Relaxed structures: Cmcm HfSi2(010) on Fm-3m Cu(100)

1 cell of HfSi2(010) on 2 of Cu(100), with [100] along [001]; the film is strained by −1.9% and −2.2% in the plane and +2.0% along its normal. The learned potential PET-MAD placed the film on the substrate, for up to three pairs of terminations. DFT then relaxed up to 6 Å on each side of the interface, with the rest of the substrate held and the rest of the film rigid, and the same atoms of each slab alone.

The interface (14 Cu, 4 Hf and 8 Si atoms), relaxed in r2SCAN+rVV10:
26
Lattice="2.5239 2.5239 0 -2.5239 2.5239 0 0 0 38.4" pbc="T T F"
Cu 0 2.523 6.538
Cu 0 5.047 6.538
Cu -1.263 3.784 8.256
Cu 1.261 3.784 8.256
Cu 0.001 0.001 10.034
Cu 0.001 2.525 10.034
Cu -1.262 1.262 11.788
Cu 1.262 1.262 11.788
Cu 0 0 13.543
Cu 0 2.524 13.544
Cu -1.262 3.785 15.307
Cu 1.262 3.785 15.307
Cu 0 2.523 17.088
Cu 0 5.047 17.085
Si -1.262 3.785 18.659
Hf 1.262 3.785 19.5
Si 0 2.523 21.608
Si 0 5.047 21.613
Hf -1.262 3.784 23.747
Si 1.263 3.784 24.552
Si -2.521 2.524 26.112
Hf 0.003 2.523 26.916
Si -1.259 1.266 29.034
Si 1.264 1.263 29.04
Hf -0.001 0 31.127
Si -0.001 2.524 31.872

The strained slab of Cmcm HfSi2(010) alone (4 Hf and 8 Si atoms), relaxed in r2SCAN+rVV10:
12
Lattice="2.5239 2.5239 0 -2.5239 2.5239 0 0 0 26.88" pbc="T T F"
Si -1.263 3.782 6.898
Hf 1.261 3.781 7.607
Si -0.001 2.519 9.724
Si -0.001 5.043 9.73
Hf -1.262 3.781 11.852
Si 1.262 3.78 12.658
Si 0.002 5.045 14.217
Hf 0.002 2.52 15.021
Si -1.26 1.262 17.139
Si -1.261 3.784 17.145
Hf -0.001 5.045 19.233
Si -0.002 2.521 19.977

The interface (14 Cu, 4 Hf and 8 Si atoms), relaxed in r2SCAN+rVV10:
26
Lattice="2.5239 2.5239 0 -2.5239 2.5239 0 0 0 38.4" pbc="T T F"
Cu 0 2.523 6.853
Cu 0 5.047 6.853
Cu -1.263 3.784 8.57
Cu 1.261 3.784 8.57
Cu 0.001 0.001 10.348
Cu 0.001 2.525 10.348
Cu -1.262 1.262 12.102
Cu 1.262 1.262 12.102
Cu -2.522 2.523 13.862
Cu 0.002 2.523 13.853
Cu -1.259 1.26 15.617
Cu -1.259 3.784 15.619
Cu 0.004 2.521 17.373
Cu -2.519 2.521 17.534
Si -1.256 1.257 19.245
Si -1.255 3.781 19.243
Hf 0.008 2.518 21.386
Si -2.516 2.518 22.216
Si -1.253 1.255 23.771
Hf -1.253 3.779 24.537
Si -2.514 2.516 26.659
Si 0.009 2.515 26.66
Hf 1.27 3.777 28.753
Si -1.254 3.776 29.634
Si 0.004 2.515 31.4
Hf 0.006 5.04 31.664

The strained slab of Cmcm HfSi2(010) alone (4 Hf and 8 Si atoms), relaxed in r2SCAN+rVV10:
12
Lattice="2.5239 2.5239 0 -2.5239 2.5239 0 0 0 25.6" pbc="T T F"
Si -1.245 1.248 6.585
Si -1.246 3.771 6.567
Hf 0.016 2.509 8.817
Si -2.508 2.509 9.48
Si -1.246 1.247 11.076
Hf -1.246 3.771 11.868
Si -2.507 2.508 13.99
Si 0.016 2.507 13.991
Hf 1.277 3.769 16.084
Si -1.247 3.768 16.965
Si 0.012 2.507 18.731
Hf 0.013 5.032 18.995

The interface (14 Cu, 4 Hf and 8 Si atoms), relaxed in r2SCAN+rVV10:
26
Lattice="2.5239 2.5239 0 -2.5239 2.5239 0 0 0 38.4" pbc="T T F"
Cu 0 2.523 6.668
Cu 0 5.047 6.668
Cu -1.263 3.784 8.386
Cu 1.261 3.784 8.386
Cu 0.001 0.001 10.163
Cu 0.001 2.525 10.163
Cu -1.262 1.262 11.917
Cu 1.262 1.262 11.917
Cu 0 0.001 13.68
Cu 0 2.525 13.681
Cu -1.261 1.264 15.435
Cu 1.263 1.264 15.46
Cu 0.001 0.003 17.218
Cu 0.001 2.526 17.207
Hf 1.263 1.266 19.33
Si -1.261 1.266 19.629
Si 0.002 0.006 21.407
Hf 0.001 2.53 22.281
Si -1.26 1.268 24.391
Si 1.263 1.268 24.392
Hf -0.001 0.006 26.514
Si 0 2.53 27.32
Si 1.263 1.27 28.891
Hf -1.261 1.269 29.606
Si 0.001 0.012 31.784
Si 0.004 2.531 31.773

The strained slab of Cmcm HfSi2(010) alone (4 Hf and 8 Si atoms), relaxed in r2SCAN+rVV10:
12
Lattice="2.5239 2.5239 0 -2.5239 2.5239 0 0 0 25.6" pbc="T T F"
Hf 1.264 1.274 6.546
Si -1.26 1.274 6.829
Si 0.003 0.012 8.603
Hf 0.003 2.536 9.495
Si -1.257 1.275 11.605
Si 1.266 1.274 11.607
Hf 0.002 0.013 13.729
Si 0.002 2.536 14.534
Si 1.265 1.276 16.106
Hf -1.259 1.276 16.82
Si 0.003 0.018 18.999
Si 0.006 2.537 18.987
